Relaxed surfaces of NiIrSi (Pnma)

Miller indices refer to the conventional cell with roughly a = 5.2 Å, b = 3.9 Å, c = 7.3 Å. A slab's termination, or an adsorbate's site, needn't be the most stable one. Unless it was free, the lattice is the bulk crystal's, which may come from another functional.

A (210) slab (16 Ir, 16 Ni and 16 Si atoms), relaxed in r2SCAN:
48
Lattice="7.4254 0 0 0 9.2487 0 0 0 21.4943" pbc="T T F"
Ni 1.542 0.27 7.28
Si 0.822 2.531 7.294
Ni 2.171 4.895 7.28
Si 2.891 7.156 7.294
Ir 3.183 2.345 7.499
Ir 0.529 6.969 7.499
Si 4.535 4.312 7.786
Ir 6.945 4.448 7.799
Si 6.603 8.937 7.786
Ir 4.193 9.073 7.799
Ni 5.84 1.985 7.892
Ni 5.298 6.609 7.892
Ni 1.637 3.495 9.308
Ni 2.076 8.119 9.308
Ir 0.452 1.089 9.434
Ir 3.261 5.713 9.434
Si 2.93 1.087 9.452
Si 0.783 5.712 9.452
Si 6.649 3.087 9.872
Si 4.489 7.712 9.872
Ir 4.22 3.133 9.989
Ir 6.918 7.757 9.989
Ni 5.319 0.728 10.109
Ni 5.819 5.352 10.109
Ni 2.106 2.083 11.386
Ni 1.606 6.707 11.386
Ir 0.508 4.302 11.505
Ir 3.205 8.926 11.505
Si 2.936 4.348 11.622
Si 0.776 8.972 11.622
Si 4.496 1.723 12.043
Si 6.642 6.348 12.043
Ir 6.974 1.722 12.061
Ir 4.165 6.346 12.061
Ni 5.35 3.94 12.186
Ni 5.788 8.565 12.186
Ni 1.586 0.826 13.602
Ni 2.127 5.45 13.602
Ir 3.233 2.987 13.695
Si 0.822 3.123 13.709
Ir 0.48 7.611 13.695
Si 2.891 7.747 13.709
Ir 4.242 0.466 13.995
Ir 6.896 5.09 13.995
Si 6.604 0.279 14.2
Ni 5.884 2.541 14.214
Si 4.534 4.904 14.2
Ni 5.254 7.165 14.214

A (210) slab with CO added as an adsorbate (1 C, 16 Ir, 16 Ni, 1 O and 16 Si atoms), relaxed in r2SCAN with the first 24 atoms held:
50
Lattice="7.4254 0 0 0 9.2487 0 0 0 21.4943" pbc="T T F"
Ni 1.542 0.27 6.03
Si 0.822 2.531 6.044
Ni 2.171 4.895 6.03
Si 2.891 7.156 6.044
Ir 3.183 2.345 6.249
Ir 0.529 6.969 6.249
Si 4.535 4.312 6.536
Ir 6.945 4.448 6.549
Si 6.603 8.937 6.536
Ir 4.193 9.073 6.549
Ni 5.84 1.985 6.642
Ni 5.298 6.609 6.642
Ni 1.637 3.495 8.058
Ni 2.076 8.119 8.058
Ir 0.452 1.089 8.184
Si 2.93 1.087 8.202
Si 0.783 5.712 8.202
Ir 3.261 5.713 8.184
Si 6.649 3.087 8.622
Si 4.489 7.712 8.622
Ir 4.22 3.133 8.739
Ir 6.918 7.757 8.739
Ni 5.319 0.728 8.859
Ni 5.819 5.352 8.859
Ni 2.101 2.079 10.128
Ni 1.608 6.715 10.13
Ir 0.501 4.309 10.248
Ir 3.23 8.948 10.293
Si 2.929 4.344 10.362
Si 0.782 8.966 10.362
Si 4.502 1.708 10.833
Ir 6.967 1.721 10.798
Ir 4.157 6.342 10.801
Si 6.622 6.347 10.79
Ni 5.346 3.939 10.93
Ni 5.77 8.58 10.95
Ni 1.564 0.812 12.332
Ni 2.115 5.42 12.347
Ir 3.218 2.993 12.409
Si 0.809 3.12 12.446
Ir 0.471 7.582 12.431
Si 2.868 7.683 12.449
Ir 6.883 5.074 12.742
Si 6.637 0.274 12.88
Ir 4.192 0.369 12.936
Ni 5.895 2.517 12.946
Si 4.524 4.891 12.957
Ni 5.251 7.124 12.966
C 3.821 0.744 14.722
O 3.588 0.973 15.821

A (210) slab (16 Ir, 16 Ni and 16 Si atoms), relaxed in HSE06+D4 with the first 24 atoms held:
48
Lattice="7.4254 0 0 0 9.2487 0 0 0 21.4943" pbc="T T F"
Ni 1.542 0.27 6.03
Si 0.822 2.531 6.044
Ni 2.171 4.895 6.03
Si 2.891 7.156 6.044
Ir 3.183 2.345 6.249
Ir 0.529 6.969 6.249
Si 4.535 4.312 6.536
Ir 6.945 4.448 6.549
Si 6.603 8.937 6.536
Ir 4.193 9.073 6.549
Ni 5.84 1.985 6.642
Ni 5.298 6.609 6.642
Ni 1.637 3.495 8.058
Ni 2.076 8.119 8.058
Ir 0.452 1.089 8.184
Si 2.93 1.087 8.202
Si 0.783 5.712 8.202
Ir 3.261 5.713 8.184
Si 6.649 3.087 8.622
Si 4.489 7.712 8.622
Ir 4.22 3.133 8.739
Ir 6.918 7.757 8.739
Ni 5.319 0.728 8.859
Ni 5.819 5.352 8.859
Ni 2.106 2.06 10.099
Ni 1.607 6.685 10.099
Ir 0.511 4.288 10.212
Ir 3.201 8.912 10.212
Si 2.926 4.357 10.321
Si 0.786 8.982 10.321
Si 4.488 1.712 10.736
Si 6.65 6.337 10.736
Ir 6.965 1.714 10.787
Ir 4.173 6.338 10.787
Ni 5.36 3.925 10.885
Ni 5.778 8.549 10.885
Ni 1.577 0.808 12.306
Ni 2.136 5.432 12.306
Ir 3.234 2.981 12.364
Si 0.841 3.13 12.371
Ir 0.479 7.606 12.364
Si 2.871 7.754 12.371
Ir 4.251 0.453 12.664
Ir 6.887 5.077 12.664
Si 6.605 0.257 12.851
Ni 5.915 2.517 12.938
Si 4.533 4.882 12.851
Ni 5.223 7.142 12.938

A (210) slab with CO added as an adsorbate (1 C, 16 Ir, 16 Ni, 1 O and 16 Si atoms), relaxed in HSE06+D4 with the first 24 atoms held:
50
Lattice="7.4254 0 0 0 9.2487 0 0 0 21.4943" pbc="T T F"
Ni 1.542 0.27 6.03
Si 0.822 2.531 6.044
Ni 2.171 4.895 6.03
Si 2.891 7.156 6.044
Ir 3.183 2.345 6.249
Ir 0.529 6.969 6.249
Si 4.535 4.312 6.536
Ir 6.945 4.448 6.549
Si 6.603 8.937 6.536
Ir 4.193 9.073 6.549
Ni 5.84 1.985 6.642
Ni 5.298 6.609 6.642
Ni 1.637 3.495 8.058
Ni 2.076 8.119 8.058
Ir 0.452 1.089 8.184
Si 2.93 1.087 8.202
Si 0.783 5.712 8.202
Ir 3.261 5.713 8.184
Si 6.649 3.087 8.622
Si 4.489 7.712 8.622
Ir 4.22 3.133 8.739
Ir 6.918 7.757 8.739
Ni 5.319 0.728 8.859
Ni 5.819 5.352 8.859
Ni 2.103 2.056 10.094
Ni 1.604 6.689 10.097
Ir 0.501 4.292 10.206
Ir 3.224 8.926 10.239
Si 2.918 4.357 10.313
Si 0.792 8.974 10.313
Si 6.637 6.336 10.732
Si 4.481 1.7 10.757
Ir 6.957 1.704 10.787
Ir 4.174 6.335 10.777
Ni 5.357 3.917 10.884
Ni 5.765 8.56 10.897
Ni 1.549 0.8 12.303
Ir 3.223 2.992 12.336
Ni 2.133 5.41 12.299
Si 0.831 3.136 12.354
Ir 0.469 7.578 12.357
Si 2.848 7.691 12.358
Ir 6.87 5.068 12.665
Si 6.622 0.238 12.804
Ir 4.191 0.373 12.814
Ni 5.925 2.481 12.932
Si 4.522 4.881 12.856
Ni 5.215 7.118 12.95
C 3.787 0.788 14.587
O 3.533 1.029 15.672
